Relaxed crystal structures

Ti3Tc (Immm), relaxed in r2SCAN:
{"group": "Immm", "cell": {"a": 3.147, "b": 4.507, "c": 9.071}, "sites": [["Ti", "2a", 0, 0, 0], ["Ti", "4j", 0.5, 0, 0.278], ["Tc", "2c", 0.5, 0.5, 0]]}

Ti3V (Immm), no spin, relaxed in r2SCAN:
{"group": "Immm", "cell": {"a": 3.238, "b": 4.534, "c": 8.819}, "sites": [["Ti", "2a", 0, 0, 0], ["Ti", "4j", 0.5, 0, 0.2728], ["V", "2c", 0.5, 0.5, 0]]}

Ti3Ru (Immm), relaxed in LDA:
{"group": "Immm", "cell": {"a": 3.031, "b": 4.395, "c": 8.844}, "sites": [["Ti", "2a", 0, 0, 0], ["Ti", "4j", 0.5, 0, 0.2683], ["Ru", "2c", 0.5, 0.5, 0]]}
